Relaxed surfaces of Ni3SnAs (Pnma)

Miller indices refer to the conventional cell with roughly a = 6.5 Å, b = 5.2 Å, c = 8.1 Å. A slab's termination, or an adsorbate's site, needn't be the most stable one. Unless it was free, the lattice is the bulk crystal's, which may come from another functional.

A (001) slab (8 As, 24 Ni and 8 Sn atoms), relaxed in RPBE:
40
Lattice="5.3873 0 0 0 6.667 0 0 0 29.0893" pbc="T T F"
Sn 4.04 3.68 7.02
Ni 1.347 3.846 7.238
As 1.347 6.221 7.267
Ni 0.09 1.518 7.714
Ni 2.604 1.518 7.714
Ni 0.008 5.173 9.034
Ni 2.686 5.173 9.034
As 4.04 0.447 9.156
Sn 1.347 2.836 9.627
Ni 4.04 2.802 9.614
Sn 1.347 6.091 11.213
Ni 4.04 6.074 11.237
Ni 0.004 1.781 11.693
Ni 2.69 1.781 11.693
As 4.04 3.77 11.711
As 1.347 2.923 13.316
Ni 0.007 4.921 13.286
Ni 2.687 4.921 13.286
Ni 1.347 0.601 13.678
Sn 4.04 0.593 13.686
Ni 1.347 3.935 15.411
Sn 4.04 3.927 15.404
Ni 0.007 1.588 15.803
Ni 2.687 1.588 15.803
As 1.347 6.256 15.774
As 4.04 0.437 17.379
Ni 0.004 5.114 17.397
Ni 2.69 5.114 17.397
Ni 4.04 2.74 17.852
Sn 1.347 2.758 17.876
Ni 4.04 6.136 19.475
Sn 1.347 6.17 19.462
As 4.04 3.78 19.934
Ni 0.008 1.84 20.055
Ni 2.686 1.84 20.055
Ni 0.09 4.852 21.375
Ni 2.604 4.852 21.375
As 1.347 2.887 21.822
Ni 1.347 0.512 21.852
Sn 4.04 0.347 22.069

A (001) slab with H added as an adsorbate (16 As, 1 H, 48 Ni and 16 Sn atoms), relaxed in RPBE with the first 40 atoms held:
81
Lattice="5.3873 6.667 0 -5.3873 6.667 0 0 0 29.0893" pbc="T T F"
Sn -1.347 3.68 5.77
Sn -1.347 10.347 5.77
Ni 1.347 3.846 5.988
As -4.04 6.221 6.017
As 1.347 6.221 6.017
Ni 1.347 10.513 5.988
Ni 0.09 1.518 6.464
Ni -2.783 8.185 6.464
Ni 0.09 8.185 6.464
Ni 2.604 8.185 6.464
Ni -2.702 5.173 7.784
Ni 0.008 5.173 7.784
Ni 2.686 5.173 7.784
Ni 0.008 11.84 7.784
As -1.347 7.114 7.906
As 4.04 7.114 7.906
Ni -1.347 2.802 8.364
Sn 1.347 2.836 8.377
Ni -1.347 9.469 8.364
Sn 1.347 9.504 8.377
Sn -4.04 6.091 9.963
Ni -1.347 6.074 9.987
Sn 1.347 6.091 9.963
Ni 4.04 6.074 9.987
Ni 0.004 1.781 10.443
Ni -2.697 8.448 10.443
Ni 0.004 8.448 10.443
Ni 2.69 8.448 10.443
As -1.347 3.77 10.461
As -1.347 10.437 10.461
Ni -2.7 4.921 12.036
Ni 0.007 4.921 12.036
Ni 2.687 4.921 12.036
Ni 0.007 11.588 12.036
As 1.347 2.923 12.066
As 1.347 9.59 12.066
Ni -4.04 7.268 12.428
Sn -1.347 7.26 12.436
Ni 1.347 7.268 12.428
Sn 4.04 7.26 12.436
Sn -1.349 3.908 14.148
Sn -1.351 10.576 14.148
Ni 1.343 3.935 14.155
Ni 1.344 10.576 14.162
As -4.045 6.242 14.511
As 1.341 6.262 14.518
Ni -0.004 1.57 14.568
Ni -2.697 8.236 14.567
Ni -0.008 8.238 14.593
Ni 2.694 8.235 14.592
Ni -2.69 5.099 16.115
Ni 0.004 5.124 16.127
Ni 2.679 5.125 16.127
Ni -0.01 11.764 16.115
As -1.377 7.122 16.206
As 4.061 7.118 16.206
Ni -1.361 2.777 16.624
Sn 1.343 2.769 16.591
Ni -1.34 9.45 16.629
Sn 1.343 9.415 16.655
Sn -4.047 5.992 18.204
Ni -1.333 5.997 18.228
Ni 4.015 5.991 18.228
Sn 1.337 6.164 18.208
Ni -0.007 1.656 18.631
Ni -2.697 8.313 18.625
As -1.271 3.666 18.803
As -1.45 10.329 18.809
Ni 0.02 8.496 18.874
Ni 2.674 8.468 18.854
Ni 0.072 11.423 20.144
Ni -2.766 4.776 20.151
Ni 0.105 4.87 20.211
Ni 2.568 4.871 20.214
As 1.342 2.772 20.35
Ni -4.044 7.105 20.535
Ni 1.343 7.136 20.663
As 1.36 9.509 20.67
Sn -1.397 7.02 20.778
Sn 4.088 6.997 20.778
H 1.344 5.592 21.248

A (001) slab with O added as an adsorbate (16 As, 48 Ni, 1 O and 16 Sn atoms), relaxed in RPBE with the first 40 atoms held:
81
Lattice="5.3873 6.667 0 -5.3873 6.667 0 0 0 29.0893" pbc="T T F"
Sn -1.347 3.68 5.77
Sn -1.347 10.347 5.77
Ni 1.347 3.846 5.988
As -4.04 6.221 6.017
As 1.347 6.221 6.017
Ni 1.347 10.513 5.988
Ni 0.09 1.518 6.464
Ni -2.783 8.185 6.464
Ni 0.09 8.185 6.464
Ni 2.604 8.185 6.464
Ni -2.702 5.173 7.784
Ni 0.008 5.173 7.784
Ni 2.686 5.173 7.784
Ni 0.008 11.84 7.784
As -1.347 7.114 7.906
As 4.04 7.114 7.906
Ni -1.347 2.802 8.364
Sn 1.347 2.836 8.377
Ni -1.347 9.469 8.364
Sn 1.347 9.504 8.377
Sn -4.04 6.091 9.963
Ni -1.347 6.074 9.987
Sn 1.347 6.091 9.963
Ni 4.04 6.074 9.987
Ni 0.004 1.781 10.443
Ni -2.697 8.448 10.443
Ni 0.004 8.448 10.443
Ni 2.69 8.448 10.443
As -1.347 3.77 10.461
As -1.347 10.437 10.461
Ni -2.7 4.921 12.036
Ni 0.007 4.921 12.036
Ni 2.687 4.921 12.036
Ni 0.007 11.588 12.036
As 1.347 2.923 12.066
As 1.347 9.59 12.066
Ni -4.04 7.268 12.428
Sn -1.347 7.26 12.436
Ni 1.347 7.268 12.428
Sn 4.04 7.26 12.436
Sn -1.349 3.894 14.14
Sn -1.345 10.561 14.141
Ni 1.347 3.878 14.169
Ni 1.347 10.593 14.154
As 1.347 6.219 14.496
As -4.041 6.251 14.508
Ni -0.016 1.538 14.62
Ni -2.678 8.206 14.619
Ni -0.004 8.213 14.572
Ni 2.698 8.213 14.572
Ni -2.7 5.137 16.116
Ni -0.01 5.083 16.1
Ni 2.703 5.082 16.1
Ni 0.007 11.804 16.117
As -1.293 7.12 16.266
As 3.985 7.119 16.267
Ni -1.325 2.796 16.609
Sn 1.347 9.448 16.571
Ni -1.368 9.462 16.611
Sn 1.347 2.727 16.671
Sn 1.346 5.884 18.2
Sn -4.04 6.166 18.223
Ni -1.386 5.918 18.251
Ni 4.081 5.915 18.252
Ni -0.006 8.222 18.522
Ni 2.703 8.216 18.516
As -1.495 3.598 18.816
As -1.2 10.263 18.819
Ni 0.031 1.828 18.925
Ni -2.723 8.49 18.919
Ni 0.062 4.677 20.145
Ni 2.631 4.681 20.145
Ni -2.785 4.831 20.265
As 1.354 9.328 20.266
Ni 0.098 11.495 20.264
Ni 1.349 7.005 20.485
As 1.349 2.797 20.749
Ni -4.038 7.107 20.72
Sn -1.252 7.006 20.786
Sn 3.95 7.003 20.787
O -4.039 5.436 21.571

A (001) slab with O added as an adsorbate (16 As, 48 Ni, 1 O and 16 Sn atoms), relaxed in RPBE with the first 40 atoms held:
81
Lattice="5.3873 6.667 0 -5.3873 6.667 0 0 0 29.0893" pbc="T T F"
Sn -1.347 3.68 5.77
Sn -1.347 10.347 5.77
Ni 1.347 3.846 5.988
As -4.04 6.221 6.017
As 1.347 6.221 6.017
Ni 1.347 10.513 5.988
Ni 0.09 1.518 6.464
Ni -2.783 8.185 6.464
Ni 0.09 8.185 6.464
Ni 2.604 8.185 6.464
Ni -2.702 5.173 7.784
Ni 0.008 5.173 7.784
Ni 2.686 5.173 7.784
Ni 0.008 11.84 7.784
As -1.347 7.114 7.906
As 4.04 7.114 7.906
Ni -1.347 2.802 8.364
Sn 1.347 2.836 8.377
Ni -1.347 9.469 8.364
Sn 1.347 9.504 8.377
Sn -4.04 6.091 9.963
Ni -1.347 6.074 9.987
Sn 1.347 6.091 9.963
Ni 4.04 6.074 9.987
Ni 0.004 1.781 10.443
Ni -2.697 8.448 10.443
Ni 0.004 8.448 10.443
Ni 2.69 8.448 10.443
As -1.347 3.77 10.461
As -1.347 10.437 10.461
Ni -2.7 4.921 12.036
Ni 0.007 4.921 12.036
Ni 2.687 4.921 12.036
Ni 0.007 11.588 12.036
As 1.347 2.923 12.066
As 1.347 9.59 12.066
Ni -4.04 7.268 12.428
Sn -1.347 7.26 12.436
Ni 1.347 7.268 12.428
Sn 4.04 7.26 12.436
Sn -1.347 10.594 14.141
Sn -1.343 3.927 14.153
Ni 1.35 3.95 14.157
Ni 1.348 10.591 14.165
As -4.049 6.247 14.521
As 1.349 6.268 14.536
Ni -2.705 8.249 14.54
Ni 0.003 1.584 14.558
Ni 0.014 8.257 14.55
Ni 2.7 8.256 14.574
Ni -2.69 5.106 16.136
Ni 2.69 5.131 16.148
As -1.353 7.087 16.115
Ni -0.012 11.761 16.144
Ni 0.011 5.123 16.166
As 4.062 7.128 16.164
Ni -1.33 9.387 16.55
Ni -1.349 2.778 16.624
Sn 1.347 2.772 16.589
Sn 1.358 9.413 16.658
Sn -4.015 6.107 18.191
Ni 4.029 6.111 18.226
Sn 1.336 6.221 18.244
Ni -1.333 6.181 18.257
As -1.343 10.449 18.59
Ni -0.034 1.697 18.665
As -1.212 3.786 18.725
Ni -2.761 8.571 18.746
Ni 2.729 8.523 18.864
Ni 0.02 8.565 18.973
Ni 2.575 4.746 20.036
Ni -2.725 4.84 20.108
Ni 0.125 11.414 20.07
Ni 0.015 4.955 20.297
As 1.19 2.877 20.453
Ni -4.157 7.176 20.547
Ni 1.501 7.184 20.687
As 1.455 9.561 20.668
Sn 4.066 6.896 20.837
Sn -1.571 7.183 20.819
O 0.149 6.308 21.681

A (001) slab (16 As, 48 Ni and 16 Sn atoms), relaxed in RPBE with the first 40 atoms held:
80
Lattice="5.3873 6.667 0 -5.3873 6.667 0 0 0 29.0893" pbc="T T F"
Sn -1.347 3.68 5.77
Sn -1.347 10.347 5.77
Ni 1.347 3.846 5.988
As -4.04 6.221 6.017
As 1.347 6.221 6.017
Ni 1.347 10.513 5.988
Ni 0.09 1.518 6.464
Ni -2.783 8.185 6.464
Ni 0.09 8.185 6.464
Ni 2.604 8.185 6.464
Ni -2.702 5.173 7.784
Ni 0.008 5.173 7.784
Ni 2.686 5.173 7.784
Ni 0.008 11.84 7.784
As -1.347 7.114 7.906
As 4.04 7.114 7.906
Ni -1.347 2.802 8.364
Sn 1.347 2.836 8.377
Ni -1.347 9.469 8.364
Sn 1.347 9.504 8.377
Sn -4.04 6.091 9.963
Ni -1.347 6.074 9.987
Sn 1.347 6.091 9.963
Ni 4.04 6.074 9.987
Ni 0.004 1.781 10.443
Ni -2.697 8.448 10.443
Ni 0.004 8.448 10.443
Ni 2.69 8.448 10.443
As -1.347 3.77 10.461
As -1.347 10.437 10.461
Ni -2.7 4.921 12.036
Ni 0.007 4.921 12.036
Ni 2.687 4.921 12.036
Ni 0.007 11.588 12.036
As 1.347 2.923 12.066
As 1.347 9.59 12.066
Ni -4.04 7.268 12.428
Sn -1.347 7.26 12.436
Ni 1.347 7.268 12.428
Sn 4.04 7.26 12.436
Sn -1.347 3.926 14.154
Ni 1.347 3.936 14.162
Sn -1.347 10.593 14.154
Ni 1.347 10.602 14.161
As -4.04 6.258 14.525
As 1.347 6.258 14.526
Ni 0.006 1.587 14.557
Ni -2.7 8.254 14.557
Ni 0.007 8.254 14.557
Ni 2.687 8.254 14.557
Ni -2.696 5.112 16.147
Ni 0.003 5.112 16.148
Ni 2.691 5.112 16.148
As -1.347 7.106 16.134
As 4.041 7.105 16.135
Ni 0.003 11.779 16.147
Ni -1.347 2.744 16.601
Sn 1.347 2.757 16.628
Ni -1.346 9.412 16.601
Sn 1.347 9.424 16.628
Ni -1.347 6.133 18.225
Ni 4.041 6.131 18.226
Sn -4.039 6.165 18.211
Sn 1.346 6.168 18.211
As -1.345 3.775 18.688
As -1.349 10.443 18.689
Ni 0.006 1.831 18.801
Ni -2.7 8.499 18.802
Ni 0.007 8.503 18.805
Ni 2.688 8.5 18.803
Ni -2.779 4.855 20.128
Ni 0.087 4.856 20.129
Ni 2.599 4.851 20.125
Ni 0.094 11.516 20.125
As 1.344 2.885 20.564
Ni -4.04 7.177 20.6
Ni 1.347 7.178 20.6
As 1.351 9.552 20.569
Sn -1.347 7.016 20.823
Sn 4.041 7.006 20.824
